Relaxed surfaces of Tc4W (I4/m)

Miller indices refer to the conventional cell with roughly a = 6.1 Å, c = 3.9 Å. A slab's termination, or an adsorbate's site, needn't be the most stable one. Unless it was free, the lattice is the bulk crystal's, which may come from another functional.

A (121) slab (24 Tc and 6 W atoms), relaxed in r2SCAN:
30
Lattice="4.7538 0 0 2.3914 6.8698 0 0 0 26.0071" pbc="T T F"
Tc 3.173 0.011 7.517
Tc 0.811 1.383 7.486
Tc 3.201 2.748 7.501
W 5.586 4.114 7.517
Tc 3.214 5.533 7.489
W 0.018 0.005 9.606
Tc 2.382 1.421 9.573
Tc 4.747 2.767 9.625
Tc 2.459 4.132 9.603
Tc 4.809 5.481 9.631
Tc 3.996 1.335 11.921
W 1.609 2.764 11.877
Tc 3.973 4.171 11.878
Tc 6.32 5.51 11.926
Tc 4.009 6.867 11.874
Tc 3.149 0.059 14.086
Tc 0.774 1.397 14.133
Tc 3.216 2.753 14.081
Tc 5.564 4.093 14.129
W 3.173 5.5 14.13
W 2.373 1.389 16.401
Tc 4.727 2.783 16.376
Tc 2.324 4.132 16.404
Tc 4.789 5.496 16.382
Tc 2.401 6.843 16.434
Tc 1.581 0.011 18.521
Tc 3.972 1.383 18.49
Tc 1.569 2.731 18.519
W 3.95 4.15 18.49
Tc 6.336 5.516 18.506

A (231) slab (28 Tc and 7 W atoms), relaxed in r2SCAN:
35
Lattice="4.7538 0 0 -0.7682 9.8822 0 0 0 25.3047" pbc="T T F"
Tc 3.877 2.822 7.574
Tc 1.563 1.704 7.793
W 4.007 0.32 8.134
Tc 0.847 8.881 8.377
Tc 3.184 7.517 8.674
Tc 0.796 6.214 8.992
Tc 3.172 4.883 9.18
W 0.849 3.514 9.459
Tc 3.269 2.135 9.939
Tc 0.897 0.835 10.149
Tc 2.394 9.372 10.454
Tc 0.021 8.05 10.689
W 2.376 6.673 11.046
Tc -0.002 5.324 11.368
Tc 2.403 4.013 11.648
Tc -0.021 2.717 12.064
Tc 2.344 1.374 12.362
W 0 0 12.652
Tc 1.641 8.509 12.943
Tc 4.007 7.165 13.241
Tc 1.583 5.869 13.656
Tc 3.987 4.559 13.936
W 1.61 3.209 14.259
Tc 3.965 1.832 14.616
Tc 1.592 0.51 14.85
Tc 3.088 9.048 15.155
Tc 0.716 7.747 15.366
W 3.136 6.368 15.846
Tc 0.813 4.999 16.125
Tc 3.19 3.669 16.312
Tc 0.802 2.365 16.631
Tc 3.139 1.001 16.927
W -0.022 9.563 17.171
Tc 2.422 8.178 17.512
Tc 0.109 7.06 17.731

A (120) slab (32 Tc and 8 W atoms), relaxed in r2SCAN:
40
Lattice="3.8933 0 0 0 13.7146 0 0 0 24.4082" pbc="T T F"
Tc 0 0.006 7.636
Tc 0 2.708 7.604
Tc 0 8.272 7.552
Tc 0 11.002 7.605
W 0 5.447 7.666
Tc 1.947 1.436 8.733
Tc 1.947 6.864 8.708
W 1.947 9.626 8.724
Tc 1.947 12.379 8.714
Tc 1.947 4.11 8.751
Tc 0 2.783 10.098
Tc 0 8.207 10.062
W 0 0.025 10.159
Tc 0 5.551 10.157
Tc 0 10.921 10.151
Tc 1.947 6.902 11.434
Tc 1.947 1.354 11.527
W 1.947 4.129 11.507
Tc 1.947 9.639 11.486
Tc 1.947 12.322 11.459
Tc 0 0.021 12.949
Tc 0 2.704 12.922
W 0 8.214 12.901
Tc 0 10.989 12.881
Tc 0 5.441 12.974
W 1.947 12.319 14.249
Tc 1.947 1.422 14.257
Tc 1.947 4.136 14.346
Tc 1.947 6.792 14.251
Tc 1.947 9.56 14.311
W 0 2.717 15.685
Tc 0 5.479 15.7
Tc 0 8.233 15.657
Tc 0 10.907 15.676
Tc 0 13.678 15.694
W 1.947 6.897 16.742
Tc 1.947 1.341 16.803
Tc 1.947 9.635 16.805
Tc 1.947 12.337 16.772
Tc 1.947 4.072 16.856

A (312) slab (32 Tc and 8 W atoms), relaxed in r2SCAN:
40
Lattice="4.7538 0 0 1.5653 11.2116 0 0 0 24.4154" pbc="T T F"
Tc 4.729 0.026 7.633
Tc 3.192 2.284 7.611
Tc 1.572 4.484 7.58
Tc 4.745 6.718 7.567
W 3.168 8.943 7.653
Tc 2.398 0.057 8.709
Tc 0.807 2.277 8.694
W 3.942 4.558 8.729
Tc 2.255 6.764 8.711
Tc 5.509 8.987 8.773
W 0.019 0.025 10.147
Tc 3.12 2.282 10.104
Tc 1.589 4.46 10.131
Tc 4.689 6.788 10.119
Tc 3.174 8.998 10.144
Tc 2.412 0.004 11.506
Tc 0.771 2.284 11.456
Tc 3.995 4.523 11.494
W 2.333 6.713 11.479
Tc 5.487 8.957 11.486
Tc 0.035 0.024 12.929
W 3.189 2.269 12.936
Tc 1.527 4.458 12.922
Tc 3.11 8.978 12.909
Tc 4.751 6.698 12.96
Tc 0.832 2.193 14.297
Tc 3.933 4.522 14.284
Tc 2.402 6.7 14.312
W 5.503 8.956 14.268
Tc 3.913 11.195 14.271
Tc 1.578 11.206 15.643
Tc 3.267 2.217 15.704
W 1.58 4.424 15.686
Tc 4.715 6.705 15.722
Tc 3.124 8.925 15.706
W 2.354 0.038 16.763
Tc 0.777 2.263 16.848
Tc 3.95 4.498 16.836
Tc 2.33 6.697 16.804
Tc 5.547 8.956 16.782
